Relaxed structures: P21/m MoTe2(001) on R3m InSe(0001)

2 cells of MoTe2(001) on 3 of InSe(0001), with [1-10] along [10-10]; the film is strained by −0.4% and −4.7% in the plane and +4.2% along its normal. The learned potential PET-MAD placed the film on the substrate, for up to three pairs of terminations. DFT then relaxed up to 6 Å on each side of the interface, with the rest of the substrate held and the rest of the film rigid, and the same atoms of each slab alone.

The interface (18 In, 8 Mo, 18 Se and 16 Te atoms), relaxed in r2SCAN+rVV10:
60
Lattice="0 6.9663 0 -6.033 -3.4832 0 0 0 50.4" pbc="T T F"
Se -6.028 -3.477 6.782
Se -4.017 0.006 6.782
Se -2.006 3.489 6.782
In -6.028 -1.155 8.055
In -2.006 -1.155 8.055
In -4.017 2.328 8.055
In -2.011 -1.161 10.851
In -4.022 2.322 10.851
In 0 2.322 10.851
Se -4.022 0 12.121
Se 0 0 12.121
Se -2.011 3.483 12.121
Se -2.011 -1.161 15.226
Se -4.022 2.322 15.226
Se 0 2.322 15.226
In -4.022 -2.322 16.495
In -2.011 1.161 16.495
In 0 4.644 16.495
In -4.022 -2.322 19.283
In -2.011 1.161 19.283
In 0 4.644 19.283
Se -2.011 -1.161 20.554
Se -4.022 2.322 20.554
Se 0 2.322 20.554
Se -4.022 -2.322 23.658
Se -2.011 1.161 23.658
Se 0 4.644 23.658
In -4.02 -0.002 24.924
In 0 0.003 24.923
In -2.013 3.482 24.92
In -6.028 -3.462 27.708
In -4.003 -0.004 27.71
In -2.022 3.477 27.7
Se -6.032 1.164 28.939
Se -2.007 1.168 28.992
Se -4.014 4.644 28.993
Te -4.536 2.119 32.338
Te -1.536 3.852 32.34
Te -4.525 -1.4 32.904
Te -1.503 0.333 32.906
Mo -3.332 3.497 34.318
Mo -0.308 5.232 34.307
Mo -3.747 0.741 34.522
Mo -0.739 2.478 34.523
Te -5.577 -3.072 35.925
Te -2.554 -1.327 35.924
Te -5.554 0.381 36.498
Te -2.539 2.124 36.502
Te -4.099 -2.119 39.572
Te -1.083 -0.377 39.572
Te -4.121 1.388 40.099
Te -1.104 3.13 40.099
Mo -5.304 3.446 41.557
Mo -2.288 5.188 41.557
Mo -4.9 -0.738 41.747
Mo -1.884 1.003 41.747
Te -3.069 3.057 43.215
Te -0.053 4.799 43.215
Te -3.081 -0.404 43.729
Te -0.065 1.338 43.729

The strained slab of P21/m MoTe2(001) alone (8 Mo and 16 Te atoms), relaxed in r2SCAN+rVV10:
24
Lattice="0 6.9663 0 -6.033 -3.4832 0 0 0 25.6" pbc="T T F"
Te -4.525 2.144 7.075
Te -1.508 3.886 7.075
Te -4.506 -1.372 7.633
Te -1.489 0.37 7.633
Mo -3.312 3.529 9.046
Mo -0.296 5.271 9.046
Mo -3.733 0.767 9.255
Mo -0.717 2.509 9.255
Te -5.556 -3.04 10.662
Te -2.539 -1.299 10.662
Te -5.542 0.419 11.23
Te -2.526 2.16 11.23
Te -4.28 -1.763 14.338
Te -1.264 -0.022 14.338
Te -4.302 1.744 14.865
Te -1.285 3.485 14.865
Mo -5.485 -3.165 16.324
Mo -2.469 -1.424 16.324
Mo -5.081 -0.383 16.513
Mo -2.065 1.359 16.513
Te -3.25 3.412 17.981
Te -0.234 5.154 17.981
Te -3.262 -0.049 18.495
Te -0.246 1.693 18.495

The interface (18 In, 8 Mo, 18 Se and 16 Te atoms), relaxed in r2SCAN+rVV10:
60
Lattice="0 6.9663 0 -6.033 -3.4832 0 0 0 50.4" pbc="T T F"
Se -6.028 -3.477 6.783
Se -4.017 0.006 6.783
Se -2.006 3.489 6.783
In -6.028 -1.155 8.056
In -2.006 -1.155 8.056
In -4.017 2.328 8.056
In -2.011 -1.161 10.852
In -4.022 2.322 10.852
In 0 2.322 10.852
Se -4.022 0 12.122
Se 0 0 12.122
Se -2.011 3.483 12.122
Se -2.011 -1.161 15.226
Se -4.022 2.322 15.226
Se 0 2.322 15.226
In -4.022 -2.322 16.496
In -2.011 1.161 16.496
In 0 4.644 16.496
In -4.022 -2.322 19.284
In -2.011 1.161 19.284
In 0 4.644 19.284
Se -2.011 -1.161 20.555
Se -4.022 2.322 20.555
Se 0 2.322 20.555
Se -4.022 -2.322 23.659
Se -2.011 1.161 23.659
Se 0 4.644 23.659
In -4.02 -0.002 24.92
In -0.001 0.003 24.924
In -2.014 3.482 24.917
In -4.015 -0.01 27.703
In -0.009 0.011 27.711
In -2.039 3.468 27.694
Se -0.016 4.63 28.933
Se -4.028 -2.326 28.986
Se -2.022 1.163 28.992
Te -4.736 2.207 32.274
Te -1.733 3.938 32.273
Te -4.771 -1.238 32.827
Te -1.747 0.489 32.845
Mo -5.961 0.826 34.241
Mo -2.939 2.559 34.256
Mo -5.526 3.585 34.454
Mo -2.537 5.311 34.453
Te -3.721 0.414 35.859
Te -0.692 2.163 35.859
Te -3.734 3.933 36.44
Te -0.724 5.684 36.423
Te -5.371 -0.201 39.551
Te -2.354 1.541 39.551
Te -5.366 3.27 40.087
Te -2.349 5.012 40.087
Mo -4.173 1.212 41.535
Mo -1.157 2.953 41.535
Mo -4.585 -1.572 41.733
Mo -1.569 0.17 41.733
Te -3.393 3.335 43.195
Te -0.376 5.076 43.195
Te -3.386 -0.169 43.714
Te -0.37 1.573 43.714

The strained slab of P21/m MoTe2(001) alone (8 Mo and 16 Te atoms), relaxed in r2SCAN+rVV10:
24
Lattice="0 6.9663 0 -6.033 -3.4832 0 0 0 25.6" pbc="T T F"
Te -4.777 2.208 7.074
Te -1.76 3.95 7.073
Te -4.799 -1.238 7.632
Te -1.783 0.504 7.631
Mo -5.991 0.828 9.047
Mo -2.974 2.57 9.047
Mo -5.574 3.585 9.25
Mo -2.556 5.328 9.25
Te -3.747 0.426 10.66
Te -0.731 2.167 10.66
Te -3.773 3.952 11.226
Te -0.756 5.692 11.227
Te -5.523 0.024 14.332
Te -2.506 1.765 14.332
Te -5.518 3.494 14.868
Te -2.501 5.236 14.868
Mo -4.325 1.436 16.316
Mo -1.309 3.178 16.316
Mo -4.737 -1.347 16.514
Mo -1.721 0.395 16.514
Te -3.545 3.559 17.976
Te -0.528 5.301 17.976
Te -3.538 0.056 18.494
Te -0.522 1.797 18.494
